Relaxed structures from a DFT study of randomly placed Si vacancies in IrSi (Pnma); 3.0 per 100 lattice sites, or 6% of the Si sites

They can include metastable forms, forms that only their symmetry keeps from distorting, and reference structures, such as a clean host or a free molecule. Many lattices were held, and may come from another functional. Learned potentials proposed many of the starting structures, and made any amorphous part.

A periodic cell (100 Ir and 94 Si atoms), relaxed in PBEsol with the lattice free:
194
Lattice="-5.5863 -2.9964 12.8552 -5.6314 12.0281 -0.009 -11.2726 -6.0134 -6.4771" pbc="T T T"
Si -15.148 2.259 -6.176
Ir -11.265 -5.27 -5.191
Ir -11.247 -2.238 -5.173
Ir -14.048 6.801 -4.654
Ir -14.051 -2.221 -4.599
Ir -14.048 0.787 -4.592
Ir -14.062 3.725 -4.634
Si -12.295 -3.748 -3.622
Si -12.283 -0.705 -3.61
Si -12.278 2.416 -3.616
Si -17.964 5.277 -3.614
Si -12.153 7.83 -3.479
Si -10.167 -5.294 -2.971
Si -15.8 3.798 -2.958
Si -10.408 4.23 -3.049
Si -10.209 -2.245 -2.908
Si -15.837 0.778 -2.921
Si -10.205 0.866 -2.94
Ir -8.463 -3.808 -1.947
Ir -14.076 -3.724 -1.947
Ir -8.444 -0.774 -1.923
Ir -14.067 -0.706 -1.945
Ir -14.082 2.3 -1.937
Ir -8.459 2.269 -1.901
Ir -8.52 5.219 -1.884
Ir -14.135 5.273 -1.9
Ir -8.514 8.266 -1.89
Ir -11.27 -3.829 -1.411
Ir -11.248 -0.65 -1.404
Ir -16.91 2.327 -1.402
Ir -11.269 2.381 -1.414
Ir -16.966 5.254 -1.399
Ir -5.638 -0.796 -1.332
Ir -5.627 2.304 -1.329
Ir -5.688 5.32 -1.274
Ir -11.327 8.176 -1.276
Ir -11.31 5.289 -1.182
Si -13.029 -5.221 -0.362
Si -7.367 -2.307 -0.364
Si -12.963 -2.216 -0.378
Si -1.763 0.743 -0.396
Si -7.378 0.756 -0.382
Si -18.679 3.772 -0.378
Si -13.016 3.803 -0.362
Si -7.379 3.793 -0.366
Si -7.442 6.745 -0.363
Si -7.375 9.71 -0.386
Si -12.986 0.796 -0.347
Si -13.039 6.734 -0.342
Si -9.502 -3.743 0.299
Si -9.48 -0.781 0.306
Si -3.847 -0.77 0.315
Si -15.083 -0.733 0.317
Si -15.131 2.215 0.323
Si -9.504 2.227 0.299
Si -3.835 2.275 0.319
Si -15.165 5.267 0.304
Si -9.521 5.252 0.349
Si -3.849 5.313 0.315
Si -9.497 8.242 0.311
Si -15.062 -3.667 0.354
Ir -16.921 0.723 1.137
Ir -11.197 -5.215 1.223
Ir -11.148 -2.251 1.192
Ir -11.153 0.704 1.236
Ir -16.828 -2.169 1.267
Ir -5.59 -2.229 1.346
Ir -5.587 0.743 1.312
Ir -16.882 3.71 1.266
Ir -11.249 3.658 1.332
Ir -5.595 3.73 1.322
Ir -5.611 6.784 1.314
Ir -5.62 9.817 1.307
Ir -11.24 6.836 1.355
Ir -14.015 -5.253 1.827
Ir -13.919 -2.181 1.816
Ir -14.021 0.76 1.81
Ir -19.673 3.738 1.841
Ir -8.399 -2.26 1.907
Ir -8.381 0.733 1.889
Ir -2.792 0.755 1.872
Ir -14.065 3.741 1.87
Ir -8.423 3.728 1.884
Ir -14.053 6.778 1.882
Ir -8.423 6.754 1.903
Ir -8.426 9.764 1.878
Si -17.849 2.132 2.824
Si -12.312 2.086 2.847
Si -12.305 5.23 2.832
Si -17.891 5.349 2.78
Si -6.677 -0.749 2.893
Si -17.851 -0.636 2.875
Si -6.664 2.248 2.883
Si -6.66 5.255 2.858
Si -12.329 8.285 2.899
Si -6.662 8.291 2.859
Si -10.489 -2.254 3.43
Si -15.777 -5.166 3.502
Si -10.312 -5.076 3.453
Si -15.727 -2.103 3.477
Si -10.275 0.558 3.456
Si -15.865 3.685 3.536
Si -10.239 3.689 3.543
Si -4.543 3.766 3.544
Si -4.574 -2.251 3.569
Si -4.559 0.761 3.557
Si -10.214 6.763 3.551
Ir -19.731 2.235 4.435
Ir -14.057 -6.719 4.455
Ir -14.055 -3.671 4.492
Ir -14.055 -0.768 4.533
Ir -2.842 -0.726 4.541
Ir -8.44 2.242 4.54
Ir -14.088 2.251 4.503
Ir -14.106 5.246 4.507
Ir -8.454 5.22 4.519
Ir -8.454 8.283 4.523
Ir -8.452 -3.762 4.559
Ir -8.427 -0.745 4.556
Ir -16.868 -6.709 5.04
Ir -16.923 2.13 5.008
Ir -16.891 5.376 4.999
Ir -16.871 -3.679 5.053
Ir -16.916 -0.723 5.064
Ir -5.623 -0.739 5.136
Ir -11.236 2.114 5.053
Ir -5.611 2.262 5.118
Ir -5.621 5.236 5.078
Ir -11.272 5.262 5.064
Ir -11.265 8.275 5.127
Ir -11.21 -3.706 5.191
Ir -11.179 -0.781 5.19
Si -12.978 -5.198 6.029
Si -18.609 -2.189 6.001
Si -12.952 -2.211 6.037
Si -18.643 0.753 6.022
Si -18.577 3.733 5.95
Si -13.011 3.716 6.026
Si -7.405 6.754 6.045
Si -7.408 -2.264 6.107
Si -12.983 0.72 6.055
Si -7.376 0.757 6.103
Si -7.374 3.754 6.12
Si -13.051 6.73 6.076
Si -15.062 -6.751 6.698
Si -15.058 -3.711 6.703
Si -15.096 -0.668 6.698
Si -15.116 2.249 6.676
Si -20.697 2.274 6.695
Si -15.159 5.175 6.724
Si -9.481 -3.821 6.839
Si -9.453 -0.721 6.821
Si -3.849 -0.718 6.822
Si -9.476 2.307 6.763
Si -9.498 5.211 6.752
Si -9.489 8.24 6.789
Ir -16.816 0.826 7.621
Ir -16.85 3.693 7.562
Ir -11.242 3.742 7.62
Ir -16.826 -2.205 7.701
Ir -11.254 6.661 7.735
Ir -11.232 -5.405 7.778
Ir -5.6 -2.267 7.752
Ir -11.207 -2.238 7.804
Ir -11.203 0.86 7.773
Ir -5.585 0.865 7.758
Ir -14.022 -5.243 8.254
Ir -8.4 -2.261 8.347
Ir -14.014 -2.195 8.274
Ir -14.012 0.835 8.322
Ir -8.39 0.846 8.344
Ir -14.03 3.709 8.255
Ir -8.376 3.79 8.311
Ir -14.043 6.623 8.327
Ir -8.443 6.709 8.308
Si -12.254 -3.823 9.27
Si -12.265 -0.685 9.29
Si -6.622 -0.702 9.273
Si -6.637 2.367 9.33
Si -12.247 5.091 9.342
Si -12.279 8.209 9.267
Si -12.241 2.398 9.367
Si -10.231 -5.428 9.983
Si -4.558 -2.252 9.987
Si -10.195 -2.248 10.002
Si -10.186 0.914 9.994
Si -10.226 6.626 9.968
Ir -8.434 -3.791 10.942
Ir -8.414 -0.712 10.944
Ir -8.465 5.31 10.95
Ir -8.436 2.279 10.975
Ir -11.246 8.236 11.503
Ir -11.287 5.191 11.553
Si -7.334 0.819 12.481

A periodic cell (100 Ir and 94 Si atoms), relaxed in PBEsol with the lattice free:
194
Lattice="11.2868 2.9935 6.4727 0.0137 -11.9693 6.4456 5.6054 -5.9848 -12.8795" pbc="T T T"
Ir 5.632 -8.211 -11.518
Ir 8.438 -5.198 -10.968
Si 6.68 -8.243 -9.322
Si 6.649 -5.135 -9.291
Ir 8.416 -9.721 -8.315
Ir 8.406 -6.756 -8.35
Ir 5.605 -12.682 -7.779
Ir 11.205 -6.806 -7.8
Ir 5.611 -6.745 -7.758
Ir 11.267 -3.719 -7.798
Ir 5.567 -9.717 -7.739
Ir 5.557 -3.692 -7.721
Si 9.505 -11.181 -6.786
Si 9.502 -8.258 -6.772
Si 3.877 -5.228 -6.797
Si 9.488 -5.232 -6.825
Si 7.37 -15.646 -6.052
Si 7.379 -12.742 -6.087
Si 7.398 -9.746 -6.116
Si 7.406 -6.754 -6.1
Si 13.001 -6.726 -6.113
Si 13.02 -3.772 -6.074
Si 7.399 -3.728 -6.131
Ir 5.573 -14.192 -5.208
Ir 11.242 -11.236 -5.165
Ir 11.234 -5.265 -5.222
Ir 5.628 -17.174 -5.09
Ir 5.655 -11.268 -5.108
Ir 5.634 -8.274 -5.112
Ir 11.272 -8.206 -5.071
Ir 5.65 -5.273 -5.114
Ir 8.453 -5.238 -4.554
Ir 8.487 -14.178 -4.538
Ir 8.456 -11.235 -4.532
Ir 8.484 -8.249 -4.538
Ir 14.067 -8.206 -4.482
Ir 14.082 -5.251 -4.541
Ir 2.846 -5.242 -4.531
Ir 2.836 -2.255 -4.53
Ir 8.482 -2.259 -4.543
Ir 14.093 -2.26 -4.494
Si 4.564 -6.762 -3.558
Si 4.594 -3.751 -3.555
Si 10.216 -15.667 -3.549
Si 4.655 -15.574 -3.504
Si 4.612 -12.816 -3.493
Si 10.283 -12.603 -3.468
Si 4.546 -9.796 -3.541
Si 10.327 -9.821 -3.504
Si 15.799 -9.722 -3.501
Si 15.792 -6.705 -3.489
Si 10.317 -6.636 -3.501
Si 10.319 -3.894 -3.495
Si 15.818 -3.737 -3.499
Si 6.671 -11.358 -2.876
Si 6.688 -8.273 -2.897
Si 6.684 -5.249 -2.888
Si 6.699 -2.242 -2.881
Si 12.325 -14.1 -2.849
Si 12.28 -8.227 -2.806
Si 12.306 -2.345 -2.839
Ir 8.427 -15.727 -1.882
Ir 8.42 -12.687 -1.874
Ir 2.775 -9.7 -1.862
Ir 8.422 -9.733 -1.906
Ir 2.781 -6.714 -1.89
Ir 8.419 -6.73 -1.902
Ir 2.826 -3.741 -1.885
Ir 8.437 -3.748 -1.895
Ir 14.072 -12.767 -1.838
Ir 14.033 -9.678 -1.833
Ir 14.016 -6.775 -1.825
Ir 14.051 -3.7 -1.824
Ir 5.578 -12.749 -1.272
Ir 5.622 -9.763 -1.331
Ir 11.215 -9.796 -1.296
Ir 5.606 -6.77 -1.341
Ir 11.21 -6.665 -1.294
Ir 11.214 -3.802 -1.275
Ir 5.633 -3.748 -1.327
Ir 5.62 -0.724 -1.327
Ir 11.255 -0.748 -1.315
Ir 11.23 -12.696 -1.24
Si 9.528 -14.205 -0.354
Si 3.862 -11.253 -0.361
Si 9.566 -8.233 -0.379
Si 3.855 -14.199 -0.333
Si 15.133 -14.227 -0.302
Si 9.5 -11.23 -0.327
Si 15.093 -11.213 -0.337
Si 3.861 -8.246 -0.349
Si 15.116 -8.231 -0.275
Si 3.879 -5.225 -0.313
Si 9.504 -5.248 -0.299
Si 15.093 -5.241 -0.315
Si 3.873 -2.257 -0.307
Si 9.556 -2.25 -0.314
Si 7.414 -12.735 0.333
Si 1.764 -9.752 0.333
Si 7.412 -9.717 0.33
Si 1.775 -6.713 0.344
Si 7.388 -6.707 0.344
Si 13.031 -12.707 0.38
Si 13.003 -9.71 0.359
Si 13.01 -6.762 0.376
Si 13.007 -3.752 0.383
Si 1.797 -3.732 0.391
Si 7.432 -3.726 0.353
Si 7.417 -0.766 0.379
Si 13.052 -0.759 0.351
Si 1.76 -0.742 0.361
Ir 5.665 -14.213 1.334
Ir 5.649 -11.2 1.346
Ir 5.648 -8.212 1.323
Ir 11.245 -8.222 1.302
Ir 5.712 -5.188 1.279
Ir 5.704 -2.269 1.27
Ir 11.353 -2.198 1.333
Ir 11.29 -14.291 1.366
Ir 11.266 -11.151 1.361
Ir 11.297 -5.29 1.378
Ir 2.829 -11.241 1.911
Ir 8.476 -11.212 1.907
Ir 14.066 -11.197 1.948
Ir 14.109 -8.255 1.919
Ir 2.86 -8.232 1.903
Ir 8.456 -8.215 1.884
Ir 2.853 -5.271 1.886
Ir 8.515 -5.246 1.924
Ir 8.528 -2.29 1.892
Ir 2.856 -2.193 1.891
Ir 8.481 0.784 1.885
Ir 14.103 -5.274 1.957
Si 4.588 -12.719 2.898
Si 10.264 -12.725 2.893
Si 4.586 -9.701 2.898
Si 4.611 -6.61 2.864
Si 10.269 -3.659 2.899
Si 4.608 -0.851 2.861
Si 10.291 -9.604 2.966
Si 10.304 -6.831 2.982
Si 6.623 -5.094 3.506
Si 6.664 -2.336 3.49
Si 12.236 0.609 3.548
Si 1.036 -11.254 3.568
Si 6.702 -11.203 3.568
Si 12.293 -11.112 3.608
Si 1.063 -8.215 3.567
Si 6.686 -8.187 3.553
Si 12.31 -5.319 3.624
Si 1.078 -5.199 3.559
Si 12.249 -2.133 3.553
Si 6.706 0.713 3.555
Ir 8.415 -9.705 4.548
Ir 2.825 -6.706 4.542
Ir 2.799 -12.737 4.556
Ir 8.459 -12.721 4.557
Ir 14.052 -12.711 4.574
Ir 14.037 -9.765 4.606
Ir 2.816 -9.698 4.566
Ir 8.423 -6.688 4.554
Ir 8.484 -3.721 4.565
Ir 8.432 -0.765 4.583
Ir 5.618 -9.692 5.137
Ir 5.63 -6.681 5.086
Ir 11.285 -3.704 5.148
Ir 11.194 -9.655 5.178
Ir 11.216 -6.75 5.208
Ir 5.683 -3.708 5.182
Ir 11.269 2.189 5.152
Ir 11.321 -0.755 5.264
Si 3.859 -11.218 6.114
Si 9.545 -11.212 6.13
Si 9.49 -8.204 6.134
Si 9.526 -2.214 6.132
Si 9.523 0.691 6.15
Si 3.887 -8.191 6.152
Si 9.547 -5.221 6.154
Si 7.413 -9.722 6.812
Si 13.002 -9.743 6.808
Si 7.412 -6.679 6.792
Si 7.413 -3.748 6.829
Ir 11.348 -11.293 7.778
Ir 5.647 -11.218 7.776
Ir 5.71 -8.164 7.785
Ir 11.295 -8.235 7.818
Ir 11.351 -5.198 7.815
Ir 11.288 -2.237 7.843
Ir 8.502 -5.231 8.344
Ir 8.503 -8.199 8.366
Si 10.247 -9.843 9.34
Si 10.225 -6.712 9.368
Ir 8.476 -9.777 11.016
Ir 11.298 -6.747 11.583

A periodic cell (100 Ir and 94 Si atoms), relaxed in PBEsol with the lattice free:
194
Lattice="5.6217 -8.9945 -6.4351 -11.2584 -8.9898 -0.0201 -5.6515 5.993 -12.8913" pbc="T T T"
Ir -5.715 -8.276 -18.126
Ir -11.303 -11.246 -18.022
Ir -5.63 -5.329 -18.006
Ir -8.446 -11.152 -17.461
Ir -8.492 -8.22 -17.467
Ir -2.827 -5.334 -17.41
Ir -2.841 -2.236 -17.428
Si -6.646 -9.759 -16.464
Si -12.353 -9.729 -16.465
Si -6.679 -3.804 -16.46
Si -6.613 -6.933 -16.402
Si -1.085 -3.791 -16.438
Si -10.223 -11.278 -15.794
Si -10.252 -8.255 -15.786
Si -4.622 -5.397 -15.759
Si -10.23 -5.255 -15.807
Si -4.612 -2.278 -15.779
Ir -8.492 -12.714 -14.782
Ir -8.512 -9.775 -14.825
Ir -14.128 -6.751 -14.756
Ir -8.508 -6.769 -14.807
Ir -2.892 -6.755 -14.76
Ir -8.475 -3.766 -14.792
Ir -2.887 -3.783 -14.785
Ir -8.481 -0.76 -14.799
Ir -2.866 -0.734 -14.775
Ir -5.67 -0.775 -14.25
Ir -11.318 -9.758 -14.226
Ir -5.727 -9.726 -14.25
Ir -5.726 -6.818 -14.194
Ir -0.07 -6.789 -14.16
Ir -11.315 -6.749 -14.233
Ir -11.299 -3.75 -14.233
Ir -5.67 -3.78 -14.221
Ir -0.082 -3.767 -14.206
Ir -5.677 2.266 -14.233
Si -7.337 -11.249 -13.238
Si -7.426 -8.294 -13.235
Si -1.83 -8.27 -13.227
Si -13.047 -8.236 -13.188
Si -7.385 -5.298 -13.237
Si -1.78 -5.312 -13.235
Si -13.059 -5.217 -13.203
Si -7.414 -2.256 -13.222
Si -1.817 -2.266 -13.229
Si -13.053 -2.23 -13.217
Si -7.44 0.731 -13.208
Si -7.425 3.741 -13.22
Si -9.492 -12.715 -12.594
Si -3.942 -9.782 -12.573
Si -9.492 -9.745 -12.556
Si 1.757 -6.722 -12.571
Si -9.538 2.18 -12.551
Si -3.924 -6.815 -12.55
Si -9.531 -6.726 -12.55
Si -3.891 -3.754 -12.532
Si -15.132 -3.742 -12.496
Si -9.494 -3.731 -12.543
Si -9.566 -0.743 -12.547
Si -3.9 -0.695 -12.528
Si -3.909 2.231 -12.511
Ir -5.66 0.748 -11.654
Ir -5.633 -11.232 -11.569
Ir -5.603 -8.319 -11.624
Ir -11.231 -8.244 -11.579
Ir 0.008 -8.235 -11.551
Ir -11.212 -5.201 -11.627
Ir -11.217 -2.255 -11.628
Ir -5.626 -2.184 -11.552
Ir -0.024 -2.228 -11.562
Ir -5.621 -5.23 -11.548
Ir -0.009 -5.196 -11.545
Ir -5.659 3.696 -11.545
Ir -8.422 -14.252 -11.066
Ir -8.415 -11.237 -11.044
Ir -2.781 -11.218 -11.025
Ir -2.814 -8.293 -10.965
Ir -8.413 -8.196 -11.046
Ir -14.075 -5.307 -11.004
Ir -2.828 -5.278 -10.982
Ir -8.405 -5.237 -10.997
Ir -8.414 -2.204 -10.978
Ir -2.833 -2.216 -10.979
Ir -8.47 0.722 -11.012
Ir -2.795 0.764 -10.983
Si -6.655 -15.587 -10.042
Si -1.072 -9.75 -9.987
Si -6.649 -6.87 -10.029
Si -12.306 -6.65 -10.036
Si -1.06 -6.735 -10.003
Si -6.668 -3.716 -10.001
Si -1.081 -3.726 -9.998
Si -1.082 -0.694 -9.984
Si -6.654 -0.61 -9.936
Si -6.635 2.096 -9.935
Si -4.721 -13.871 -9.415
Si -10.224 -11.201 -9.384
Si -6.566 -11.219 -9.406
Si -4.724 -8.601 -9.407
Si -10.151 -8.241 -9.355
Si -10.283 -5.108 -9.414
Si -10.293 -2.235 -9.384
Si 1.053 -8.213 -9.319
Si -4.619 -5.292 -9.314
Si 1.104 -5.164 -9.333
Si -4.615 -2.103 -9.307
Si -4.594 3.651 -9.307
Ir -8.482 -12.609 -8.389
Ir -8.473 -9.816 -8.396
Ir -8.442 -6.746 -8.372
Ir 2.807 -6.666 -8.355
Ir -2.849 -12.752 -8.337
Ir -2.836 -9.718 -8.321
Ir -2.842 -6.751 -8.335
Ir -8.445 -3.721 -8.341
Ir -2.858 -3.725 -8.346
Ir -8.532 -0.802 -8.338
Ir -2.854 -0.745 -8.324
Ir -2.827 2.343 -8.332
Ir -5.665 -15.606 -7.808
Ir -11.277 -9.693 -7.787
Ir 0.016 -9.748 -7.756
Ir -5.642 -6.854 -7.809
Ir -11.245 -6.709 -7.829
Ir -0.004 -6.708 -7.766
Ir -11.229 -3.741 -7.752
Ir -5.635 -3.725 -7.785
Ir -0.041 -3.707 -7.767
Ir -5.708 -12.646 -7.71
Ir -5.706 -9.809 -7.695
Ir -5.691 -0.67 -7.728
Si -1.806 -14.215 -6.823
Si -7.4 -14.059 -6.837
Si -1.778 -11.246 -6.803
Si -7.401 -8.357 -6.848
Si -1.764 -8.261 -6.804
Si 3.857 -8.175 -6.795
Si -12.986 -5.181 -6.824
Si -7.394 -5.25 -6.817
Si -1.776 -5.237 -6.811
Si -7.371 -2.199 -6.788
Si -1.772 -2.199 -6.803
Si -1.763 0.806 -6.819
Si -9.406 -12.567 -6.196
Si -9.4 -9.834 -6.195
Si -3.902 -15.72 -6.121
Si -3.903 -12.7 -6.139
Si -3.886 -9.795 -6.125
Si 1.784 -9.778 -6.069
Si -3.87 -6.772 -6.126
Si -9.488 -6.71 -6.13
Si 1.786 -6.692 -6.106
Si -9.528 -3.678 -6.097
Si -3.856 -3.723 -6.118
Si -3.858 -0.692 -6.132
Ir -11.193 -5.202 -5.186
Ir -5.606 -5.243 -5.16
Ir -5.65 -14.209 -5.12
Ir -5.629 -11.239 -5.07
Ir -5.622 -8.26 -5.136
Ir 0.016 -8.271 -5.133
Ir -11.235 -8.211 -5.141
Ir 0.012 -5.208 -5.138
Ir -5.569 -2.241 -5.126
Ir -0.005 -2.206 -5.123
Ir -2.763 -11.266 -4.551
Ir -8.444 -8.263 -4.582
Ir -2.796 -8.273 -4.555
Ir -2.8 -5.246 -4.566
Ir 2.803 -5.153 -4.564
Ir -2.787 -2.213 -4.551
Ir -8.491 -11.207 -4.464
Ir -8.417 -5.202 -4.546
Ir -2.787 0.788 -4.55
Si -6.724 -12.698 -3.557
Si -6.717 -9.756 -3.565
Si -6.712 -6.741 -3.6
Si -1.041 -6.745 -3.593
Si -6.706 -3.715 -3.579
Si -1.046 -3.721 -3.573
Si -1.038 -0.699 -3.558
Si -4.588 -8.256 -2.908
Si -10.235 -8.156 -2.901
Si -4.583 -5.237 -2.918
Si 1.035 -5.228 -2.896
Si -4.558 -2.229 -2.904
Si 1.027 -2.211 -2.856
Ir -8.475 -9.701 -1.872
Ir -8.488 -6.73 -1.915
Ir -2.819 -3.763 -1.903
Ir -2.809 -0.726 -1.892
Ir -5.658 -6.736 -1.395
Ir -5.628 -3.717 -1.373
Ir -0.015 -0.697 -1.307
